Relaxed structures from a DFT study of HF adsorbed on Ru(0001) precovered with 9.8 O per nm²

They can include metastable forms and reference structures, such as a clean host or a free molecule. Learned potentials proposed many of the starting structures, and made any amorphous part.

A slab (FHO10Ru64), relaxed in rev-vdW-DF2 with the first 32 atoms held:
76
Lattice="10.8425 0 0 -5.4212 9.3898 0 0 0 22.5" pbc="T T F"
Ru 0 1.565 6
Ru 2.711 1.565 6
Ru 5.421 1.565 6
Ru 8.132 1.565 6
Ru -1.355 3.912 6
Ru 1.355 3.912 6
Ru 4.066 3.912 6
Ru 6.777 3.912 6
Ru -2.711 6.26 6
Ru 0 6.26 6
Ru 2.711 6.26 6
Ru 5.421 6.26 6
Ru -4.066 8.607 6
Ru -1.355 8.607 6
Ru 1.355 8.607 6
Ru 4.066 8.607 6
Ru 1.355 0.783 8.138
Ru 4.066 0.783 8.138
Ru 6.777 0.783 8.138
Ru 9.487 0.783 8.138
Ru 0 3.13 8.138
Ru 2.711 3.13 8.138
Ru 5.421 3.13 8.138
Ru 8.132 3.13 8.138
Ru -1.355 5.477 8.138
Ru 1.355 5.477 8.138
Ru 4.066 5.477 8.138
Ru 6.777 5.477 8.138
Ru -2.711 7.825 8.138
Ru 0 7.825 8.138
Ru 2.711 7.825 8.138
Ru 5.421 7.825 8.138
Ru 4.049 3.916 10.248
Ru -1.358 8.586 10.25
Ru -0.006 1.584 10.265
Ru 2.694 1.582 10.308
Ru 5.423 1.569 10.271
Ru 8.133 1.57 10.278
Ru -1.335 3.922 10.253
Ru 1.349 3.893 10.27
Ru 6.772 3.899 10.261
Ru -2.704 6.276 10.29
Ru -0.011 6.279 10.3
Ru 2.72 6.273 10.263
Ru 5.401 6.263 10.307
Ru -4.057 8.599 10.253
Ru 1.359 8.596 10.268
Ru 4.052 8.592 10.268
Ru 6.767 5.502 12.34
Ru 1.358 0.81 12.427
Ru 4.029 0.793 12.361
Ru 9.493 0.784 12.426
Ru 6.783 0.898 12.428
Ru 2.746 3.08 12.437
Ru 5.485 3.072 12.387
Ru 8.043 3.1 12.383
Ru -1.376 5.526 12.361
Ru 1.344 5.492 12.426
Ru 4.093 5.491 12.421
Ru -2.686 7.778 12.42
Ru -0.032 7.813 12.43
Ru 5.429 7.785 12.419
Ru -0.005 3.129 12.468
Ru 2.711 7.824 12.468
O 1.376 3.921 13.648
O 4.164 3.875 13.621
O -1.465 4.009 13.594
O -4.035 8.549 13.627
O -1.371 8.667 13.649
O 1.311 8.68 13.616
O -0.017 1.558 13.681
O 2.712 6.242 13.67
O 4.085 8.605 13.655
O 6.774 2.473 13.845
H 6.761 4.026 14.667
F 6.76 4.997 14.655

A slab (FHO10Ru64), relaxed in rev-vdW-DF2 with the first 32 atoms held:
76
Lattice="10.8425 0 0 -5.4212 9.3898 0 0 0 22.5" pbc="T T F"
Ru 0 1.565 6
Ru 2.711 1.565 6
Ru 5.421 1.565 6
Ru 8.132 1.565 6
Ru -1.355 3.912 6
Ru 1.355 3.912 6
Ru 4.066 3.912 6
Ru 6.777 3.912 6
Ru -2.711 6.26 6
Ru 0 6.26 6
Ru 2.711 6.26 6
Ru 5.421 6.26 6
Ru -4.066 8.607 6
Ru -1.355 8.607 6
Ru 1.355 8.607 6
Ru 4.066 8.607 6
Ru 1.355 0.783 8.138
Ru 4.066 0.783 8.138
Ru 6.777 0.783 8.138
Ru 9.487 0.783 8.138
Ru 0 3.13 8.138
Ru 2.711 3.13 8.138
Ru 5.421 3.13 8.138
Ru 8.132 3.13 8.138
Ru -1.355 5.477 8.138
Ru 1.355 5.477 8.138
Ru 4.066 5.477 8.138
Ru 6.777 5.477 8.138
Ru -2.711 7.825 8.138
Ru 0 7.825 8.138
Ru 2.711 7.825 8.138
Ru 5.421 7.825 8.138
Ru 4.089 3.919 10.247
Ru -0.001 1.577 10.272
Ru 2.703 1.57 10.259
Ru 5.416 1.592 10.281
Ru 8.128 1.59 10.274
Ru -1.367 3.921 10.256
Ru 1.351 3.904 10.277
Ru 6.775 3.898 10.259
Ru -2.699 6.269 10.274
Ru -0.029 6.267 10.306
Ru 2.722 6.272 10.264
Ru 5.402 6.267 10.349
Ru -4.063 8.579 10.251
Ru -1.374 8.597 10.263
Ru 1.369 8.597 10.26
Ru 4.065 8.588 10.265
Ru 4.084 0.806 12.349
Ru 6.773 0.839 12.346
Ru 9.457 0.787 12.345
Ru 1.353 0.884 12.419
Ru 0.091 3.086 12.421
Ru 2.643 3.056 12.413
Ru 5.425 3.073 12.415
Ru 8.14 3.059 12.438
Ru 1.333 5.507 12.357
Ru 4.05 5.474 12.44
Ru 6.767 5.488 12.448
Ru -0.017 7.828 12.412
Ru 5.418 7.835 12.438
Ru -1.298 5.473 12.452
Ru -2.707 7.819 12.474
Ru 2.733 7.808 12.477
O -1.279 3.842 13.634
O 4.041 3.848 13.618
O 6.764 3.865 13.647
O -4.085 8.671 13.63
O -1.323 8.711 13.639
O 1.335 8.692 13.621
O -2.686 6.227 13.682
O 2.623 6.18 13.681
O 4.087 8.709 13.662
O 1.366 2.346 13.818
H 6.992 0.354 15.205
F 7.123 1.253 15.461

A slab (FHO10Ru64), relaxed in rev-vdW-DF2 with the first 32 atoms held:
76
Lattice="10.8425 0 0 -5.4212 9.3898 0 0 0 22.5" pbc="T T F"
Ru 0 1.565 6
Ru 2.711 1.565 6
Ru 5.421 1.565 6
Ru 8.132 1.565 6
Ru -1.355 3.912 6
Ru 1.355 3.912 6
Ru 4.066 3.912 6
Ru 6.777 3.912 6
Ru -2.711 6.26 6
Ru 0 6.26 6
Ru 2.711 6.26 6
Ru 5.421 6.26 6
Ru -4.066 8.607 6
Ru -1.355 8.607 6
Ru 1.355 8.607 6
Ru 4.066 8.607 6
Ru 1.355 0.783 8.138
Ru 4.066 0.783 8.138
Ru 6.777 0.783 8.138
Ru 9.487 0.783 8.138
Ru 0 3.13 8.138
Ru 2.711 3.13 8.138
Ru 5.421 3.13 8.138
Ru 8.132 3.13 8.138
Ru -1.355 5.477 8.138
Ru 1.355 5.477 8.138
Ru 4.066 5.477 8.138
Ru 6.777 5.477 8.138
Ru -2.711 7.825 8.138
Ru 0 7.825 8.138
Ru 2.711 7.825 8.138
Ru 5.421 7.825 8.138
Ru 2.733 1.572 10.247
Ru -0.004 1.557 10.277
Ru 5.421 1.55 10.261
Ru 8.121 1.574 10.256
Ru -1.383 3.92 10.306
Ru 1.368 3.924 10.267
Ru 4.046 3.921 10.347
Ru 6.789 3.922 10.272
Ru -2.729 6.25 10.264
Ru 0.014 6.249 10.257
Ru 2.709 6.24 10.266
Ru 5.424 6.231 10.251
Ru -4.073 8.611 10.259
Ru -1.361 8.634 10.281
Ru 1.353 8.634 10.275
Ru 4.065 8.619 10.271
Ru 2.682 7.832 12.345
Ru -0.004 7.879 12.348
Ru 1.283 0.708 12.411
Ru 4.076 0.727 12.413
Ru 6.775 0.712 12.444
Ru 9.577 0.738 12.421
Ru 2.696 3.128 12.442
Ru 5.411 3.14 12.441
Ru 8.19 3.124 12.448
Ru -0.025 3.157 12.36
Ru -1.37 5.485 12.411
Ru 4.063 5.487 12.44
Ru -2.694 7.849 12.35
Ru 5.418 7.926 12.419
Ru 1.374 5.463 12.477
Ru 6.779 5.47 12.474
O 2.684 1.492 13.61
O 8.205 1.491 13.633
O 5.402 6.325 13.63
O -2.682 6.364 13.637
O -0.022 6.361 13.607
O 5.402 1.518 13.683
O 1.264 3.832 13.676
O 6.801 3.876 13.675
O 2.733 6.364 13.657
O -5.413 9.388 13.818
H 4.811 2.429 15.277
F 4.359 3.162 15.661

A slab (FHO10Ru64), relaxed in rev-vdW-DF2 with the first 32 atoms held:
76
Lattice="10.8425 0 0 -5.4212 9.3898 0 0 0 22.5" pbc="T T F"
Ru 0 1.565 6
Ru 2.711 1.565 6
Ru 5.421 1.565 6
Ru 8.132 1.565 6
Ru -1.355 3.912 6
Ru 1.355 3.912 6
Ru 4.066 3.912 6
Ru 6.777 3.912 6
Ru -2.711 6.26 6
Ru 0 6.26 6
Ru 2.711 6.26 6
Ru 5.421 6.26 6
Ru -4.066 8.607 6
Ru -1.355 8.607 6
Ru 1.355 8.607 6
Ru 4.066 8.607 6
Ru 1.355 0.783 8.138
Ru 4.066 0.783 8.138
Ru 6.777 0.783 8.138
Ru 9.487 0.783 8.138
Ru 0 3.13 8.138
Ru 2.711 3.13 8.138
Ru 5.421 3.13 8.138
Ru 8.132 3.13 8.138
Ru -1.355 5.477 8.138
Ru 1.355 5.477 8.138
Ru 4.066 5.477 8.138
Ru 6.777 5.477 8.138
Ru -2.711 7.825 8.138
Ru 0 7.825 8.138
Ru 2.711 7.825 8.138
Ru 5.421 7.825 8.138
Ru 0.003 1.571 10.249
Ru -1.342 3.925 10.242
Ru 4.056 3.915 10.237
Ru 2.698 1.576 10.277
Ru 5.427 1.574 10.266
Ru 8.139 1.566 10.288
Ru 1.349 3.905 10.314
Ru 6.767 3.9 10.258
Ru -2.7 6.261 10.309
Ru -0.025 6.275 10.254
Ru 2.723 6.269 10.26
Ru 5.4 6.257 10.311
Ru -4.066 8.601 10.252
Ru -1.348 8.593 10.254
Ru 1.355 8.591 10.293
Ru 4.061 8.593 10.269
Ru 4.033 0.773 12.337
Ru 1.376 0.841 12.436
Ru 9.5 0.77 12.437
Ru 6.781 0.9 12.429
Ru 0.034 3.118 12.422
Ru 2.694 3.084 12.373
Ru 5.482 3.072 12.38
Ru 8.037 3.096 12.376
Ru -1.371 5.49 12.403
Ru 1.333 5.461 12.421
Ru 4.063 5.471 12.407
Ru 6.772 5.492 12.352
Ru -2.716 7.798 12.415
Ru 5.422 7.776 12.43
Ru -0.031 7.823 12.483
Ru 2.737 7.824 12.477
O 4.065 3.823 13.586
O -1.431 3.893 13.587
O -4.05 8.564 13.63
O 1.352 8.718 13.623
O 0.017 1.599 13.685
O -0.036 6.203 13.692
O 2.721 6.189 13.671
O 4.1 8.601 13.681
O -1.41 8.699 13.656
O 6.765 2.474 13.849
H 6.763 3.993 14.642
F 6.753 4.968 14.646
